Relaxed surfaces of Y3GaTe6 (Cmc21)

Miller indices refer to the conventional cell with roughly a = 12.1 Å, b = 14.9 Å, c = 7.2 Å. A slab's termination, or an adsorbate's site, needn't be the most stable one. Unless it was free, the lattice is the bulk crystal's, which may come from another functional.

A (110) slab (4 Ga, 24 Te and 12 Y atoms), relaxed in r2SCAN:
40
Lattice="7.2349 0 0 0 9.6177 0 0 0 32.949" pbc="T T F"
Te 6.051 7.497 7.583
Te 6.428 2.198 8.163
Y 4.891 4.755 8.591
Te 2.751 2.721 8.809
Y 4.422 0.259 9.276
Te 2.843 7.124 9.529
Ga 0.216 7.185 9.741
Y 0.606 2.426 10.866
Te 6.363 5.183 11.105
Te 6.538 9.09 11.397
Te 2.901 0.429 12.155
Y 4.166 7.083 12.547
Te 2.627 4.376 12.671
Ga 3.973 2.345 13.674
Te 6.578 2.512 13.809
Y 0.599 9.353 14.409
Te 6.371 6.651 14.621
Te 2.789 7.459 15.286
Y 1.342 4.69 15.537
Te 2.628 1.84 15.874
Te 6.245 0.157 17.075
Y 4.96 6.925 17.412
Te 6.406 4.156 17.663
Te 2.753 4.964 18.328
Y 4.217 2.262 18.54
Te 2.96 9.103 19.14
Ga 0.356 9.27 19.275
Te 6.245 7.24 20.278
Y 0.549 4.532 20.402
Te 6.518 1.568 20.794
Te 2.92 2.525 21.552
Te 2.746 6.432 21.844
Y 4.224 9.19 22.083
Ga 3.834 4.43 23.208
Te 6.461 4.491 23.42
Y 0.805 1.739 23.673
Te 6.368 8.894 24.14
Y 1.274 6.861 24.358
Te 2.81 9.417 24.786
Te 2.434 4.118 25.366

A (110) slab (4 Ga, 24 Te and 12 Y atoms), relaxed in r2SCAN:
40
Lattice="7.2349 0 0 0 9.6177 0 0 0 33.3587" pbc="T T F"
Te 2.86 7.77 7.646
Te 2.694 2.34 8.104
Y 3.775 5.063 8.628
Te 6.55 0.481 8.937
Ga 3.98 0.178 9.059
Te 6.432 4.826 9.768
Y 0.721 7.612 9.95
Y 1.254 2.558 10.879
Te 2.511 5.413 11.207
Te 2.709 9.486 11.385
Te 6.255 7.763 12.563
Y 5.019 4.892 12.867
Te 6.419 2.139 13.056
Te 2.833 2.901 13.848
Y 4.254 0.224 14.085
Te 2.975 7.055 14.665
Ga 0.362 7.246 14.761
Te 6.25 5.197 15.725
Y 0.609 2.509 15.823
Te 6.537 9.162 16.283
Te 2.919 0.456 17.076
Y 4.226 7.108 17.535
Te 2.633 4.42 17.634
Ga 3.979 2.371 18.598
Te 6.592 2.563 18.694
Y 0.636 9.394 19.273
Te 6.45 6.716 19.51
Te 2.801 7.479 20.303
Y 1.402 4.726 20.491
Te 2.637 1.855 20.796
Te 6.327 0.132 21.974
Te 6.129 4.205 22.151
Y 4.871 7.06 22.48
Y 4.339 2.005 23.409
Te 2.814 4.792 23.59
Ga 0.363 9.44 24.3
Te 2.932 9.137 24.421
Y 0.158 4.555 24.731
Te 6.311 7.277 25.255
Te 6.478 1.848 25.713

A (021) slab (4 Ga, 24 Te and 12 Y atoms), relaxed in r2SCAN with the first 13 atoms held:
40
Lattice="12.0351 0 0 -5.9455 10.464 0 0 0 25.7211" pbc="T T F"
Te 0.716 4.289 11.034
Te 2.714 7.722 11.034
Te 10.686 0.785 11.111
Ga 5.601 3.745 11.943
Te -2.16 5.963 12.848
Te -0.162 9.396 12.848
Te 7.764 2.485 12.873
Y 0.926 6.465 13.192
Te 1.963 1.218 13.304
Te 6 8.155 13.304
Ga 11.559 0.277 13.582
Te 3.886 4.743 13.649
Y -2.999 8.749 13.83
Te 2.424 3.256 7.594
Te 4.456 6.748 7.594
Te -1.578 5.58 8.031
Te 0.459 9.08 8.031
Y 5.37 3.879 8.329
Te 8.079 2.302 8.389
Y 1.591 6.078 8.668
Ga -1.688 7.986 8.752
Te -3.632 9.117 10.019
Y 1.763 1.704 10.103
Y 5.479 8.09 10.103
Y 7.512 0.158 10.517
Te 4.75 1.788 10.46
Y 9.663 3.855 10.517
Te 6.881 5.451 10.46
Y 7.015 0.428 15.144
Y 9.183 4.154 15.144
Te 10.089 1.132 15.584
Te 0.386 4.229 15.571
Te 2.603 8.039 15.571
Y 3.405 2.64 15.79
Y 5.476 6.199 15.79
Te -3.7 6.837 16.318
Te -1.682 10.303 16.318
Te 6.501 3.221 16.408
Ga 1.796 5.959 16.775
Te 3.677 4.864 18.035

A (221) slab (6 Ga, 36 Te and 18 Y atoms), relaxed in r2SCAN with the first 20 atoms held:
60
Lattice="9.6177 0 0 1.9975 17.2593 0 0 0 26.6094" pbc="T T F"
Te 4.996 2.91 11.618
Te 1.53 7.324 11.594
Te 7.201 6.792 11.929
Y 2.251 4.18 12.224
Ga 4.365 12.509 12.226
Te 6.411 10.86 12.308
Y 4.509 8.21 12.663
Te 8.617 15.067 12.829
Te 2.465 10.77 12.931
Y 4.712 0.19 13.173
Y 9.104 12.106 13.306
Ga 9.248 7.385 13.469
Te 4.551 14.775 13.52
Te 1.846 1.395 13.594
Y 6.903 4.19 13.657
Y 11.362 16.136 13.745
Te 7.496 1.227 14.206
Te 4.119 5.555 14.185
Te 9.77 5.064 14.587
Te 9.062 9.488 15.016
Te 1.876 0.963 7.421
Te 6.951 13.909 7.651
Te 7.151 0.695 7.937
Te 6.508 4.823 8.074
Te 8.906 8.929 8.48
Y 4.428 15.355 8.557
Y 4.551 2.19 8.77
Ga 4.565 6.269 8.765
Te 2.477 4.771 8.92
Ga 9.454 1.174 9.178
Y 6.91 11.245 9.283
Te 4.526 8.78 9.35
Y 9.044 6.079 9.546
Te 3.902 12.423 9.545
Y 8.708 15.404 9.714
Y 1.718 10.064 10.005
Te 9.542 12.449 10.233
Te 6.108 16.834 10.336
Te 2.069 16.122 10.489
Te 9.185 3.282 10.858
Te 4.712 8.949 15.566
Te 11.105 13.32 15.558
Te 7.172 12.902 15.738
Ga 2.192 1.44 16.251
Te 6.252 16.97 16.318
Y 4.437 14.241 16.525
Y 2.124 10.263 16.795
Te 2.437 16.784 16.852
Te 6.716 3.742 17.005
Y 7.081 0.632 17.102
Y 4.522 6.195 17.133
Y 6.808 10.277 17.35
Y 9.326 5.515 17.527
Ga 9.152 13.443 17.494
Te 2.243 3.634 17.663
Te 1.937 7.489 18.133
Te 4.291 11.833 18.34
Te 7.062 7.392 18.412
Te 9.461 11.149 18.714
Te 8.92 15.533 18.938

A (131) slab (6 Ga, 36 Te and 18 Y atoms), relaxed in r2SCAN with the first 24 atoms held:
60
Lattice="12.0351 0 0 -1.7404 13.9961 0 0 0 27.4939" pbc="T T F"
Te 3.8 1.986 11.536
Te 10.216 13.598 11.654
Te 9.321 8.062 11.888
Te 5.214 5.628 12.071
Te 3.982 12.581 12.525
Y 2.317 4.354 12.94
Te 0.162 10.289 12.951
Ga 6.422 11.811 13.133
Te 11.319 4.874 13.163
Y 10.373 1.989 13.263
Te 7.266 2.354 13.381
Te 6.035 9.307 13.835
Y 2.999 10.054 14.103
Ga 6.435 4.706 14.21
Te 2.16 7.102 14.226
Y 4.526 0.83 14.35
Y -0.926 7.696 14.358
Te 1.349 1.649 14.535
Y -1.193 12.461 14.673
Te 7.839 13.334 14.719
Te 8.15 6.266 15.423
Te 4.271 3.882 15.54
Te 1.635 12.342 15.774
Te 9.563 9.909 15.958
Te 9.562 11.993 7.722
Te -0.406 8.293 8.513
Te 6.911 0.665 8.704
Te 7.767 5.836 8.999
Te 1.213 12.157 9.216
Y 8.053 13.827 9.3
Ga 1.821 7.581 9.476
Te 3.99 8.969 9.457
Y 4.221 12.031 9.655
Te 1.676 5.102 9.924
Te 9.987 2.735 10.239
Y 10.598 5.825 10.284
Y 10.497 10.604 10.252
Y 6.936 3.282 10.453
Te 7.182 11.224 10.61
Ga 2.318 0.071 10.705
Y 6.57 7.958 10.852
Te 10.168 2.897 16.35
Te 6.445 0.679 16.57
Ga 0.554 2.012 17.109
Y 2.876 6.156 17.102
Y 6.573 8.68 17.092
Te 3.507 9.203 17.161
Te -0.354 6.427 17.345
Te -1.666 13.535 17.742
Y 9.146 0.391 17.867
Ga 10.308 8.477 17.949
Y 3.696 12.267 18.066
Y 8.661 5.054 18.152
Te 6.588 11.496 18.412
Te 5.566 5.856 18.542
Y 5.104 2.52 18.572
Te 2.046 3.557 18.608
Te 8.457 7.872 19.527
Te 7.99 2.592 19.726
Te 4.274 0.089 19.97
